Relaxed structures from a DFT study of Si on Ga's site at the As core of the 30° Shockley partial in GaAs (F-43m)

They can include metastable forms and reference structures, such as a clean host or a free molecule. Learned potentials proposed many of the starting structures, and made any amorphous part.

The defect in the dipole's cell (As288Ga287Si, charge +1), relaxed in r2SCAN:
576
Lattice="21.4436 -19.6645 0.9696 20.3312 19.6645 -0.8532 0 0 16.0337" pbc="T T T"
As 12.495 9.402 -0.357
Ga 28.723 10.218 -0.286
As 17.2 6.136 -0.183
As 24.154 6.121 -0.152
Ga 19.524 6.945 -0.15
Ga 26.46 6.933 -0.205
As 19.492 9.396 -0.163
As 26.427 9.386 -0.209
Ga 14.831 10.213 -0.232
Ga 21.81 10.208 -0.157
As 14.857 12.673 -0.204
Ga 17.279 3.69 -0.118
Ga 24.223 3.669 -0.098
As 21.808 12.662 -0.121
Ga 17.189 13.487 -0.131
Ga 24.118 13.476 -0.149
As 24.14 15.932 -0.072
Ga 22.03 0.4 0.043
As 17.253 15.942 -0.045
Ga 19.583 16.778 -0.017
Ga 15.23 0.437 0.07
Ga 26.862 -2.86 0.236
As 12.951 -0.44 0.166
Ga 12.98 -2.939 0.302
As 29.295 -6.939 0.402
As 31.644 -3.588 0.395
Ga 10.728 -6.319 0.469
Ga 31.624 -6.069 0.496
As 10.751 -3.902 0.472
As 8.391 -7.009 0.595
Ga 6.102 -2.907 0.72
Ga 34.001 -2.809 0.862
As 6.166 -0.431 0.871
Ga 3.916 0.443 0.977
As 41.227 -0.424 1.102
Ga 38.935 0.412 1.162
As 4.219 2.887 1.207
As 34.164 -0.367 1.28
Ga 6.571 3.7 1.265
As 6.632 6.152 1.369
Ga 34.489 3.745 1.506
As 34.526 6.188 1.536
Ga 8.978 6.927 1.559
Ga 11.329 10.253 1.619
As 9.608 -0.601 1.746
As 11.448 2.743 1.698
As 32.191 2.992 1.675
As 13.682 6.112 1.724
Ga 29.91 6.991 1.672
As 29.891 9.432 1.694
Ga 13.78 3.657 1.81
Ga 27.682 3.674 1.85
As 27.623 6.131 1.79
Ga 16.018 6.938 1.807
As 15.999 9.394 1.786
As 22.966 9.391 1.843
Ga 18.327 10.21 1.839
Ga 25.276 10.203 1.804
As 25.269 12.658 1.836
As 18.442 2.861 1.911
As 25.384 2.853 1.91
Ga 20.757 3.674 1.92
As 20.685 6.126 1.862
Ga 22.999 6.938 1.853
As 18.34 12.666 1.876
Ga 20.66 13.486 1.894
As 23.219 -0.42 2.046
As 30.043 -0.411 1.954
Si 11.744 0.378 2.033
Ga 25.522 0.401 2.008
As 20.71 15.942 1.979
Ga 23.025 16.774 1.961
As 16.293 -0.419 2.107
Ga 18.593 0.414 2.066
As 18.73 -16.788 2.21
Ga 21.04 -15.956 2.177
As 21.045 -3.685 2.188
Ga 16.422 -2.874 2.213
Ga 23.358 -2.871 2.191
As 21.104 -13.501 2.252
Ga 16.496 -12.67 2.312
Ga 23.421 -12.681 2.262
As 16.501 -10.219 2.334
As 23.447 -10.226 2.289
Ga 18.81 -9.406 2.29
Ga 25.771 -9.412 2.332
As 18.789 -6.953 2.272
As 25.766 -6.957 2.305
Ga 21.102 -6.138 2.256
As 14.128 -3.714 2.302
As 28.053 -3.681 2.284
Ga 30.374 -2.824 2.321
Ga 14.158 -6.174 2.35
Ga 28.093 -6.137 2.378
Ga 9.576 -3.024 2.415
Ga 32.171 0.651 2.377
As 30.451 -10.263 2.485
Ga 11.876 -9.449 2.466
As 11.862 -7.002 2.495
As 32.794 -6.937 2.536
Ga 7.241 -6.197 2.615
As 7.261 -3.742 2.671
Ga 35.136 -6.151 2.758
As 35.192 -3.694 2.844
Ga 7.474 0.448 2.773
Ga 37.547 -2.89 2.938
As 2.836 -0.424 2.979
Ga 0.549 0.422 3.037
As 37.792 -0.437 3.148
Ga 35.508 0.365 3.245
As 7.791 2.847 3.263
As 35.617 2.854 3.461
Ga 10.167 3.564 3.63
As 10.172 6.052 3.585
Ga 33.379 6.985 3.561
As 12.496 9.402 3.649
Ga 31.085 3.843 3.69
As 31.051 6.259 3.68
Ga 12.496 6.929 3.703
Ga 28.737 10.219 3.718
As 28.842 2.858 3.842
As 17.195 6.13 3.828
Ga 26.468 6.945 3.8
As 19.493 9.395 3.845
As 26.433 9.397 3.798
Ga 14.829 10.219 3.778
As 14.848 12.681 3.807
As 14.945 2.864 3.859
As 21.921 2.854 3.934
Ga 17.276 3.681 3.898
Ga 24.225 3.67 3.909
As 24.162 6.124 3.855
Ga 19.52 6.942 3.859
Ga 21.812 10.21 3.851
As 21.819 12.667 3.885
Ga 17.18 13.488 3.883
Ga 24.132 13.486 3.858
As 24.182 15.947 3.931
Ga 22.066 0.404 4.042
Ga 28.914 0.377 3.979
As 17.235 15.943 3.975
Ga 19.562 16.775 3.996
As 12.702 -0.408 4.125
As 19.768 -0.417 4.063
As 26.628 -0.424 4.057
Ga 15.071 0.428 4.057
As 22.183 -16.781 4.175
Ga 17.577 -15.964 4.232
Ga 24.508 -15.948 4.187
As 17.581 -3.69 4.216
As 24.531 -3.692 4.219
Ga 19.884 -2.869 4.183
As 17.638 -13.504 4.299
As 24.58 -13.495 4.27
Ga 19.946 -12.682 4.265
Ga 26.909 -12.679 4.333
As 19.963 -10.225 4.292
Ga 22.279 -9.409 4.29
As 15.329 -6.965 4.341
As 22.264 -6.955 4.27
Ga 17.633 -6.144 4.278
Ga 24.586 -6.145 4.294
Ga 12.93 -2.899 4.271
Ga 26.85 -2.868 4.253
As 13.049 -10.243 4.438
As 26.948 -10.221 4.351
Ga 15.348 -9.416 4.352
As 29.299 -6.936 4.408
As 31.661 -3.586 4.4
Ga 29.284 -9.408 4.46
Ga 10.671 -6.155 4.488
Ga 31.63 -6.068 4.501
As 10.635 -3.667 4.509
As 8.383 -6.994 4.605
Ga 6.167 -2.901 4.725
As 6.414 -0.436 4.83
Ga 34.041 -2.846 4.855
Ga 4.082 0.421 4.943
Ga 32.257 0.647 4.861
As 41.155 -0.424 5.13
Ga 38.865 0.415 5.204
As 4.245 2.876 5.205
As 34.381 -0.433 5.276
Ga 6.586 3.688 5.272
As 6.644 6.144 5.365
Ga 34.511 3.75 5.485
As 34.534 6.192 5.545
As 32.229 2.972 5.638
Ga 8.989 6.921 5.554
Ga 11.329 10.255 5.625
As 11.387 2.8 5.725
As 13.681 6.119 5.738
Ga 29.904 7.001 5.71
As 29.89 9.44 5.714
Ga 13.732 3.661 5.825
Ga 27.673 3.679 5.828
As 27.618 6.136 5.799
Ga 16.016 6.941 5.817
As 16.001 9.397 5.792
Ga 18.329 10.209 5.846
Ga 25.271 10.194 5.814
As 30.243 -0.354 5.948
As 18.444 2.86 5.92
As 25.377 2.853 5.92
Ga 20.758 3.672 5.928
As 20.685 6.123 5.869
Ga 22.998 6.934 5.858
As 22.962 9.386 5.851
As 25.256 12.645 5.85
As 18.345 12.665 5.88
Ga 20.664 13.486 5.897
As 16.284 -0.419 6.046
Ga 18.586 0.411 6.032
Ga 25.484 0.399 6.047
As 20.718 15.943 5.976
Ga 23.032 16.781 5.953
As 23.192 -0.424 6.075
As 18.715 -16.786 6.222
Ga 21.029 -15.953 6.189
As 21.039 -3.686 6.204
Ga 16.41 -2.871 6.203
Ga 23.352 -2.873 6.203
As 21.099 -13.498 6.262
Ga 16.502 -12.667 6.319
Ga 23.416 -12.673 6.273
As 16.502 -10.216 6.349
As 23.448 -10.219 6.298
Ga 18.81 -9.404 6.302
Ga 25.774 -9.404 6.343
As 18.786 -6.951 6.288
As 25.775 -6.947 6.314
Ga 14.156 -6.156 6.338
Ga 21.099 -6.139 6.269
As 14.112 -3.693 6.271
As 28.076 -3.662 6.288
Ga 30.402 -2.786 6.319
Ga 11.584 0.404 6.26
Ga 11.876 -9.449 6.441
As 11.865 -7.005 6.438
Ga 28.105 -6.123 6.384
As 30.454 -10.267 6.486
As 32.791 -6.935 6.546
Ga 7.225 -6.218 6.635
Ga 9.513 -3.01 6.632
As 7.22 -3.776 6.717
Ga 35.132 -6.148 6.777
As 35.177 -3.69 6.879
As 2.87 -0.416 6.92
Ga 37.527 -2.878 6.959
Ga 0.579 0.423 6.994
Ga 7.336 0.445 6.958
As 37.708 -0.418 7.204
As 9.497 -0.615 7.255
Ga 35.412 0.443 7.335
As 7.753 2.86 7.292
As 35.6 2.901 7.482
Ga 10.138 3.615 7.639
As 10.155 6.088 7.607
Ga 33.371 6.991 7.568
Ga 31.087 3.724 7.675
As 31.07 6.178 7.678
Ga 12.491 6.94 7.711
As 12.496 9.41 7.657
Ga 28.722 10.219 7.73
As 28.815 2.881 7.84
As 17.2 6.136 7.835
Ga 26.459 6.932 7.812
As 26.426 9.384 7.808
Ga 14.833 10.218 7.785
As 14.858 12.677 7.812
Ga 29.001 0.437 7.913
As 14.952 2.858 7.856
As 21.915 2.851 7.946
Ga 17.267 3.688 7.901
Ga 24.222 3.668 7.919
As 24.153 6.12 7.865
Ga 19.522 6.944 7.867
As 19.492 9.396 7.854
Ga 21.808 10.207 7.86
As 21.806 12.661 7.896
Ga 17.19 13.489 7.886
Ga 24.114 13.476 7.868
As 24.135 15.931 7.943
As 26.699 -0.413 8.034
As 17.253 15.944 7.972
Ga 19.583 16.779 7.999
As 12.961 -0.455 8.126
As 19.714 -0.414 8.075
Ga 15.208 0.42 8.061
Ga 22.021 0.399 8.059
As 22.19 -16.782 8.174
Ga 17.577 -15.957 8.248
Ga 24.515 -15.95 8.185
As 17.556 -3.681 8.223
As 24.54 -3.684 8.226
Ga 19.863 -2.865 8.191
As 17.637 -13.499 8.312
As 24.585 -13.497 8.269
Ga 19.946 -12.68 8.276
Ga 26.917 -12.689 8.335
As 19.966 -10.223 8.302
Ga 22.282 -9.406 8.3
As 15.307 -6.951 8.347
As 22.27 -6.952 8.279
Ga 17.616 -6.137 8.287
Ga 24.591 -6.138 8.302
Ga 12.979 -2.916 8.296
Ga 26.862 -2.861 8.253
As 13.027 -10.222 8.447
As 26.95 -10.228 8.357
Ga 15.334 -9.408 8.358
As 29.296 -6.94 8.416
As 31.645 -3.588 8.411
Ga 29.285 -9.413 8.464
Ga 10.726 -6.31 8.486
Ga 31.625 -6.068 8.511
As 10.754 -3.899 8.492
As 8.39 -7.011 8.613
Ga 6.095 -2.901 8.739
Ga 34.001 -2.808 8.878
As 6.134 -0.426 8.884
Ga 3.896 0.447 8.989
As 41.226 -0.423 9.119
Ga 38.935 0.412 9.179
As 4.215 2.888 9.223
As 34.165 -0.367 9.297
Ga 6.572 3.695 9.286
As 6.634 6.15 9.386
Ga 34.489 3.745 9.523
As 34.526 6.189 9.553
Ga 8.977 6.937 9.573
Ga 11.33 10.257 9.635
As 11.429 2.815 9.696
As 32.191 2.992 9.692
As 13.692 6.136 9.739
Ga 29.909 6.991 9.689
As 29.891 9.432 9.711
As 9.579 -0.621 9.78
Ga 13.745 3.684 9.815
As 27.623 6.131 9.807
Ga 16.023 6.951 9.823
As 16.004 9.405 9.803
Ga 25.272 10.198 9.821
As 18.435 2.859 9.927
As 25.383 2.852 9.927
Ga 20.75 3.672 9.937
Ga 27.681 3.674 9.867
As 20.683 6.124 9.879
Ga 22.996 6.935 9.87
As 22.963 9.388 9.86
Ga 18.33 10.215 9.856
As 18.342 12.67 9.893
As 25.262 12.651 9.852
Ga 20.661 13.488 9.911
As 30.044 -0.412 9.971
Ga 25.517 0.399 10.025
As 20.71 15.943 9.996
Ga 23.024 16.775 9.977
As 16.271 -0.412 10.122
As 23.212 -0.42 10.063
Ga 11.759 0.401 10.073
Ga 18.572 0.411 10.082
As 18.729 -16.788 10.226
Ga 21.039 -15.955 10.194
As 21.038 -3.683 10.205
Ga 16.406 -2.865 10.229
Ga 23.353 -2.871 10.207
As 21.104 -13.5 10.269
Ga 16.495 -12.666 10.329
Ga 23.422 -12.681 10.279
As 23.448 -10.225 10.306
Ga 18.807 -9.402 10.307
Ga 25.772 -9.412 10.349
As 25.767 -6.957 10.322
As 18.785 -6.949 10.289
Ga 21.098 -6.136 10.273
As 14.113 -3.699 10.316
As 28.053 -3.683 10.301
Ga 30.374 -2.824 10.338
As 16.498 -10.213 10.352
Ga 14.152 -6.156 10.366
Ga 28.094 -6.139 10.394
Ga 9.55 -3.011 10.422
Ga 32.171 0.652 10.394
As 30.45 -10.255 10.501
Ga 11.874 -9.445 10.483
As 11.86 -7 10.511
As 32.795 -6.933 10.553
Ga 7.231 -6.205 10.631
As 7.249 -3.759 10.686
Ga 35.138 -6.149 10.775
Ga 7.492 0.418 10.765
As 35.193 -3.692 10.861
Ga 37.549 -2.889 10.956
As 2.833 -0.424 10.998
Ga 0.548 0.422 11.057
As 37.794 -0.436 11.166
Ga 35.509 0.365 11.263
As 7.792 2.831 11.274
As 35.617 2.855 11.478
Ga 10.159 3.598 11.611
As 10.164 6.077 11.61
Ga 33.379 6.987 11.578
Ga 31.085 3.843 11.707
As 31.05 6.259 11.696
Ga 12.494 6.938 11.715
As 12.497 9.409 11.667
Ga 28.736 10.218 11.735
As 17.194 6.129 11.843
Ga 26.467 6.944 11.817
As 26.432 9.396 11.814
Ga 14.83 10.224 11.794
As 14.849 12.684 11.824
As 14.93 2.86 11.86
As 28.842 2.858 11.858
Ga 17.259 3.678 11.911
Ga 24.223 3.668 11.925
As 24.161 6.122 11.871
Ga 19.518 6.941 11.876
As 19.493 9.395 11.862
Ga 21.811 10.21 11.868
As 21.818 12.667 11.902
Ga 17.182 13.49 11.9
Ga 24.131 13.485 11.874
As 24.181 15.945 11.948
Ga 28.914 0.376 11.995
As 21.918 2.853 11.95
As 17.237 15.945 11.993
Ga 19.564 16.776 12.015
As 19.755 -0.416 12.081
As 26.627 -0.425 12.072
Ga 15.06 0.419 12.097
Ga 22.056 0.403 12.059
As 22.181 -16.781 12.192
Ga 17.577 -15.963 12.249
Ga 24.506 -15.948 12.202
As 17.572 -3.686 12.232
As 24.529 -3.692 12.234
Ga 19.876 -2.867 12.2
As 12.737 -0.435 12.205
As 17.638 -13.503 12.315
As 24.581 -13.495 12.287
Ga 19.947 -12.682 12.281
Ga 26.911 -12.68 12.348
As 19.963 -10.225 12.308
Ga 22.279 -9.409 12.306
As 22.264 -6.955 12.286
Ga 17.628 -6.139 12.296
Ga 24.585 -6.144 12.31
Ga 12.936 -2.885 12.31
Ga 26.849 -2.869 12.269
As 26.949 -10.221 12.368
Ga 15.345 -9.407 12.369
As 15.322 -6.954 12.358
As 29.3 -6.936 12.427
As 31.661 -3.586 12.417
As 13.048 -10.241 12.454
Ga 29.284 -9.409 12.479
Ga 10.668 -6.149 12.501
Ga 31.631 -6.068 12.519
As 10.636 -3.665 12.511
As 8.382 -6.996 12.619
Ga 6.166 -2.905 12.737
As 6.419 -0.44 12.836
Ga 34.042 -2.846 12.872
Ga 32.257 0.647 12.877
Ga 4.089 0.418 12.959
As 41.158 -0.424 13.152
Ga 38.868 0.415 13.223
As 4.244 2.874 13.22
As 34.381 -0.433 13.293
Ga 6.585 3.684 13.268
As 6.643 6.141 13.383
Ga 34.511 3.75 13.502
As 34.534 6.191 13.561
Ga 8.984 6.924 13.576
Ga 11.329 10.254 13.644
As 11.391 2.798 13.717
As 32.229 2.972 13.655
Ga 29.904 7.001 13.727
As 29.889 9.44 13.731
Ga 13.731 3.664 13.826
Ga 27.673 3.679 13.845
As 13.681 6.12 13.75
As 27.618 6.136 13.815
Ga 16.016 6.942 13.83
As 16.001 9.397 13.808
Ga 25.272 10.194 13.831
As 18.442 2.859 13.931
As 25.377 2.853 13.936
Ga 20.756 3.672 13.943
As 20.685 6.123 13.886
Ga 22.998 6.934 13.875
As 22.962 9.386 13.868
Ga 18.329 10.21 13.863
As 25.258 12.646 13.867
As 18.345 12.665 13.897
Ga 20.665 13.487 13.915
As 30.243 -0.354 13.964
As 20.72 15.943 13.994
Ga 23.035 16.781 13.971
As 16.284 -0.419 14.082
As 23.192 -0.424 14.089
Ga 18.586 0.411 14.062
Ga 25.484 0.399 14.062
As 18.716 -16.786 14.239
Ga 21.03 -15.954 14.206
As 21.039 -3.686 14.218
Ga 16.412 -2.871 14.227
Ga 23.352 -2.873 14.219
As 21.099 -13.498 14.279
Ga 16.502 -12.667 14.335
Ga 23.417 -12.674 14.289
As 23.448 -10.219 14.314
Ga 18.81 -9.404 14.318
As 18.786 -6.951 14.302
As 25.775 -6.947 14.33
Ga 21.098 -6.139 14.284
As 14.113 -3.693 14.304
As 28.076 -3.662 14.305
Ga 30.402 -2.786 14.336
Ga 11.612 0.405 14.261
As 16.502 -10.216 14.363
Ga 25.774 -9.404 14.359
Ga 14.155 -6.156 14.366
Ga 28.105 -6.123 14.401
As 30.453 -10.265 14.511
Ga 11.876 -9.449 14.458
As 11.863 -7.004 14.452
As 32.791 -6.936 14.565
Ga 7.228 -6.218 14.649
Ga 9.523 -3.017 14.633
As 7.226 -3.774 14.73
Ga 35.131 -6.148 14.795
As 35.177 -3.69 14.897
As 2.884 -0.417 14.941
Ga 37.527 -2.878 14.977
Ga 0.588 0.422 15.016
Ga 7.348 0.439 14.963
As 37.708 -0.419 15.221
As 9.526 -0.609 15.25
As 7.742 2.854 15.302
Ga 35.412 0.442 15.352
As 35.6 2.901 15.498
Ga 10.121 3.59 15.617
As 10.159 6.068 15.633
Ga 33.372 6.99 15.584
Ga 31.087 3.724 15.692
As 31.07 6.178 15.694
Ga 12.491 6.93 15.726
Ga 29.001 0.437 15.929
As 14.959 2.863 15.864
As 28.815 2.882 15.856
As 26.7 -0.412 16.049
As 21.917 2.851 15.961
As 19.726 -0.416 16.094
As 22.193 -16.782 16.191
Ga 24.518 -15.952 16.2
As 17.564 -3.687 16.24
As 24.541 -3.685 16.241
Ga 19.871 -2.867 16.209
Ga 17.578 -15.959 16.265
As 17.637 -13.5 16.327
As 24.584 -13.498 16.286
Ga 19.946 -12.681 16.292
Ga 26.915 -12.689 16.349
As 19.967 -10.224 16.317
Ga 22.282 -9.407 16.316
As 22.271 -6.953 16.294
Ga 17.621 -6.142 16.305
Ga 24.592 -6.139 16.318
As 26.949 -10.228 16.374
Ga 15.336 -9.415 16.376
As 15.313 -6.96 16.365
As 13.028 -10.223 16.463
Ga 29.283 -9.412 16.485
